Relaxed structures: Fm-3m ZrC(100) on Fm-3m Cu(100)

5 cells of ZrC(100) on 9 of Cu(100), with [031] along [011]; the film is strained by +1.8% and +1.8% in the plane and −0.6% along its normal. The learned potential PET-MAD placed the film on the substrate, for up to three pairs of terminations. DFT then relaxed up to 6 Å on each side of the interface, with the rest of the substrate held and the rest of the film rigid, and the same atoms of each slab alone.

The interface (25 C, 63 Cu and 25 Zr atoms), relaxed in r2SCAN+rVV10:
113
Lattice="7.5718 0 0 0 7.5718 0 0 0 35.84" pbc="T T F"
Cu 0 2.523 6.844
Cu 2.524 2.523 6.844
Cu 5.048 2.523 6.844
Cu 0 5.047 6.844
Cu 2.524 5.047 6.844
Cu 5.048 5.047 6.844
Cu 0 7.57 6.844
Cu 2.524 7.57 6.844
Cu 5.048 7.57 6.844
Cu 1.261 1.261 8.562
Cu 3.785 1.261 8.562
Cu 6.309 1.261 8.562
Cu 1.261 3.784 8.562
Cu 3.785 3.784 8.562
Cu 6.309 3.784 8.562
Cu 1.261 6.308 8.562
Cu 3.785 6.308 8.562
Cu 6.309 6.308 8.562
Cu 0.001 0.001 10.34
Cu 2.525 0.001 10.34
Cu 5.048 0.001 10.34
Cu 0.001 2.525 10.34
Cu 2.525 2.525 10.34
Cu 5.048 2.525 10.34
Cu 0.001 5.049 10.34
Cu 2.525 5.049 10.34
Cu 5.048 5.049 10.34
Cu 1.262 1.262 12.093
Cu 3.786 1.262 12.093
Cu 6.31 1.262 12.093
Cu 1.262 3.786 12.093
Cu 3.786 3.786 12.093
Cu 6.31 3.786 12.093
Cu 1.262 6.31 12.093
Cu 3.786 6.31 12.093
Cu 6.31 6.31 12.093
Cu 2.516 0.005 13.872
Cu 7.554 0.007 13.874
Cu 0.001 2.54 13.877
Cu 2.517 2.52 13.891
Cu 5.048 2.507 13.863
Cu 0 5.078 13.86
Cu 2.545 5.052 13.866
Cu 5.073 5.062 13.853
Cu 5.058 7.556 13.868
Cu 6.298 1.198 15.593
Cu 3.836 3.736 15.617
Cu 6.308 3.886 15.558
Cu 1.211 6.32 15.559
Cu 3.899 6.306 15.591
Cu 3.725 1.211 15.66
Cu 1.203 1.333 15.692
Cu 1.318 3.849 15.653
Cu 6.352 6.336 16.033
Cu 5.068 2.371 17.2
Cu 7.517 2.807 17.241
Cu 2.767 5.065 17.215
Cu 2.333 7.515 17.227
Cu 2.542 2.55 17.738
Cu 7.209 0.528 17.802
Cu 5.583 4.628 17.814
Cu 0.531 5.591 17.818
Cu 4.635 7.229 17.794
Zr 1.827 0.364 19.82
C 7.165 1.083 19.767
Zr 4.876 1.854 19.813
C 2.596 2.622 19.757
Zr 0.34 3.403 19.821
C 5.605 4.171 19.776
Zr 3.376 4.901 19.814
C 1.058 5.632 19.773
C 4.146 7.191 19.767
Zr 6.381 6.412 19.893
C 1.848 0.358 22.056
Zr 7.148 1.12 22.098
C 4.875 1.875 22.053
Zr 2.604 2.63 22.085
C 0.332 3.384 22.056
Zr 5.629 4.138 22.098
C 3.357 4.902 22.053
Zr 1.094 5.656 22.098
C 6.387 6.416 22.093
Zr 4.112 7.176 22.098
Zr 1.846 0.358 24.418
C 7.146 1.116 24.418
Zr 4.875 1.873 24.418
C 2.603 2.63 24.418
Zr 0.331 3.387 24.418
C 5.632 4.144 24.418
Zr 3.36 4.902 24.418
C 1.089 5.659 24.418
Zr 6.389 6.416 24.418
C 4.117 7.173 24.418
Zr 7.145 1.117 26.724
Zr 2.602 2.631 26.724
Zr 5.63 4.146 26.724
Zr 1.087 5.66 26.724
Zr 4.116 7.174 26.724
C 1.843 0.356 26.759
C 4.872 1.871 26.759
C 0.329 3.385 26.759
C 3.358 4.899 26.759
C 6.386 6.414 26.759
Zr 1.842 0.358 28.995
Zr 4.871 1.872 28.995
Zr 0.328 3.386 28.995
Zr 3.357 4.901 28.995
Zr 6.386 6.415 28.995
C 7.146 1.112 29.065
C 2.603 2.626 29.065
C 5.632 4.141 29.065
C 1.089 5.655 29.065
C 4.118 7.17 29.065

The strained slab of Fm-3m ZrC(100) alone (25 C and 25 Zr atoms), relaxed in r2SCAN+rVV10:
50
Lattice="7.5718 0 0 0 7.5718 0 0 0 22.4" pbc="T T F"
Zr 1.863 0.381 6.615
C 7.163 1.138 6.581
Zr 4.891 1.895 6.615
C 2.62 2.652 6.581
Zr 0.348 3.41 6.615
C 5.649 4.167 6.581
Zr 3.377 4.924 6.615
C 1.106 5.681 6.581
Zr 6.406 6.438 6.615
C 4.134 7.196 6.581
C 1.863 0.381 8.85
C 4.891 1.895 8.85
C 0.348 3.41 8.85
C 3.377 4.924 8.85
C 6.406 6.438 8.85
Zr 7.163 1.138 8.872
Zr 2.62 2.653 8.872
Zr 5.649 4.167 8.872
Zr 1.106 5.682 8.872
Zr 4.134 7.196 8.872
Zr 1.863 0.381 11.201
C 7.163 1.138 11.201
Zr 4.891 1.896 11.201
C 2.62 2.653 11.201
Zr 0.348 3.41 11.201
C 5.649 4.167 11.201
Zr 3.377 4.924 11.201
C 1.106 5.682 11.201
Zr 6.406 6.439 11.201
C 4.134 7.196 11.201
C 1.86 0.379 13.542
Zr 7.162 1.14 13.508
C 4.889 1.893 13.542
Zr 2.619 2.654 13.508
C 0.346 3.408 13.542
Zr 5.647 4.168 13.508
C 3.375 4.922 13.542
Zr 1.104 5.683 13.508
C 6.403 6.437 13.542
Zr 4.133 7.197 13.508
Zr 1.859 0.38 15.778
C 7.163 1.135 15.848
Zr 4.888 1.895 15.778
C 2.62 2.649 15.848
Zr 0.345 3.409 15.778
C 5.649 4.164 15.848
Zr 3.374 4.924 15.778
C 1.106 5.678 15.848
Zr 6.402 6.438 15.778
C 4.135 7.192 15.848
